Relaxed crystal structures

Cs2LiRhBr6 (P-3m1), relaxed in r2SCAN+rVV10:
{"group": "P-3m1", "cell": {"a": 7.433, "c": 6.309}, "sites": [["Cs", "2d", "1/3", "2/3", 0.2517], ["Li", "1a", 0, 0, 0], ["Rh", "1b", 0, 0, 0.5], ["Br", "6i", 0.1592, 0.8408, 0.7288]]}

Cs2NaBiBr6 (Fm-3m), relaxed in r2SCAN+rVV10:
{"group": "Fm-3m", "cell": {"a": 11.333}, "sites": [["Cs", "8c", 0.25, 0.25, 0.25], ["Na", "4b", 0.5, 0.5, 0.5], ["Bi", "4a", 0, 0, 0], ["Br", "24e", 0.2499, 0, 0]]}

Cs2HgPdBr6 (I4/mmm), relaxed in r2SCAN+rVV10:
{"group": "I4/mmm", "cell": {"a": 7.781, "c": 10.972}, "sites": [["Cs", "4d", 0, 0.5, 0.25], ["Pd", "2a", 0, 0, 0], ["Hg", "2b", 0, 0, 0.5], ["Br", "8h", 0.2239, 0.2239, 0], ["Br", "4e", 0, 0, 0.2721]]}

Cs2GaIBr6 (C2/c), relaxed in r2SCAN+rVV10:
{"group": "C2/c", "cell": {"a": 10.309, "b": 10.256, "c": 14.295, "beta": 94.35}, "sites": [["Cs", "8f", 0.2514, 0.028, 0.3978], ["Ga", "4e", 0, 0.787, 0.25], ["I", "4e", 0, 0.2963, 0.25], ["Br", "8f", 0.0176, 0.2921, 0.4403], ["Br", "8f", 0.1081, 0.0791, 0.649], ["Br", "8f", 0.1505, 0.3393, 0.8381]]}

Cs2AgSbBr6 (P-3m1), relaxed in r2SCAN+rVV10:
{"group": "P-3m1", "cell": {"a": 7.721, "c": 6.623}, "sites": [["Cs", "2d", "1/3", "2/3", 0.2495], ["Ag", "1a", 0, 0, 0], ["Sb", "1b", 0, 0, 0.5], ["Br", "6i", 0.1724, 0.8276, 0.743]]}

Cs2TlAsBr6 (R-3), relaxed in r2SCAN+rVV10:
{"group": "R-3", "cell": {"a": 8.105, "c": 19.337}, "sites": [["Cs", "6c", 0, 0, 0.2501], ["Tl", "3a", 0, 0, 0], ["As", "3b", 0, 0, 0.5], ["Br", "18f", 0.0275, 0.4793, 0.2452]]}

Cs2BIBr6 (C2/c), relaxed in r2SCAN+rVV10:
{"group": "C2/c", "cell": {"a": 9.893, "b": 9.895, "c": 14.324, "beta": 92.2}, "sites": [["Cs", "8f", 0.2543, 0.0132, 0.3985], ["B", "4e", 0, 0.766, 0.25], ["I", "4e", 0, 0.2682, 0.25], ["Br", "8f", 0.0095, 0.2663, 0.4401], ["Br", "8f", 0.1122, 0.1153, 0.6674], ["Br", "8f", 0.1242, 0.3518, 0.8306]]}

Cs2PbGeBr6 (P-3m1), relaxed in r2SCAN+rVV10:
{"group": "P-3m1", "cell": {"a": 7.749, "c": 7.039}, "sites": [["Cs", "2d", "1/3", "2/3", 0.272], ["Pb", "1a", 0, 0, 0], ["Ge", "1b", 0, 0, 0.5], ["Br", "6i", 0.172, 0.828, 0.7302]]}

Cs2HgCdBr6 (P-3m1), relaxed in r2SCAN+rVV10:
{"group": "P-3m1", "cell": {"a": 7.651, "c": 6.694}, "sites": [["Cs", "2d", "1/3", "2/3", 0.2455], ["Hg", "1a", 0, 0, 0], ["Cd", "1b", 0, 0, 0.5], ["Br", "6i", 0.1692, 0.8308, 0.7457]]}

Cs2PbGeBr6 (P21/m), relaxed in r2SCAN+rVV10:
{"group": "P2_1/m", "cell": {"a": 7.412, "b": 7.759, "c": 12.902, "beta": 89.95}, "sites": [["Cs", "2e", 0.2452, 0.25, 0.0886], ["Cs", "2e", 0.7456, 0.25, 0.4104], ["Pb", "2e", 0.5402, 0.25, 0.7494], ["Ge", "2e", 0.0471, 0.25, 0.7493], ["Br", "2e", 0.3299, 0.25, 0.5625], ["Br", "2e", 0.8564, 0.25, 0.9175], ["Br", "4f", 0.145, -0.0047, 0.3361], ["Br", "4f", 0.3253, 0.5125, 0.8457]]}

Cs2PbGeBr6 (P21/m), relaxed in r2SCAN:
{"group": "P2_1/m", "cell": {"a": 7.695, "b": 7.902, "c": 12.996, "beta": 89.91}, "sites": [["Cs", "2e", 0.2513, 0.25, 0.0853], ["Cs", "2e", 0.7478, 0.25, 0.4088], ["Pb", "2e", 0.5426, 0.25, 0.7485], ["Ge", "2e", 0.0452, 0.25, 0.7491], ["Br", "2e", 0.3435, 0.25, 0.5631], ["Br", "2e", 0.865, 0.25, 0.9157], ["Br", "4f", 0.1348, -0.01, 0.3347], ["Br", "4f", 0.3413, 0.5095, 0.8438]]}

Cs2SnGeBr6 (P21/m), relaxed in r2SCAN:
{"group": "P2_1/m", "cell": {"a": 8.246, "b": 7.764, "c": 12.535, "beta": 89.94}, "sites": [["Cs", "2e", 0.2499, 0.25, 0.0883], ["Cs", "2e", 0.7489, 0.25, 0.4127], ["Sn", "2e", 0.5381, 0.25, 0.7456], ["Ge", "2e", 0.0398, 0.25, 0.7524], ["Br", "2e", 0.3553, 0.25, 0.5646], ["Br", "2e", 0.8745, 0.25, 0.9237], ["Br", "4f", 0.1139, -0.0058, 0.3365], ["Br", "4f", 0.3669, 0.5044, 0.8412]]}

Cs2SnGeBr6 (P21/m), relaxed in r2SCAN+rVV10:
{"group": "P2_1/m", "cell": {"a": 7.872, "b": 7.653, "c": 12.455, "beta": 89.98}, "sites": [["Cs", "2e", 0.2459, 0.25, 0.0907], ["Cs", "2e", 0.7439, 0.25, 0.412], ["Sn", "2e", 0.5383, 0.25, 0.7477], ["Ge", "2e", 0.042, 0.25, 0.7506], ["Br", "2e", 0.3443, 0.25, 0.5644], ["Br", "2e", 0.8664, 0.25, 0.9237], ["Br", "4f", 0.1231, -0.0025, 0.3392], ["Br", "4f", 0.3547, 0.5072, 0.8441]]}
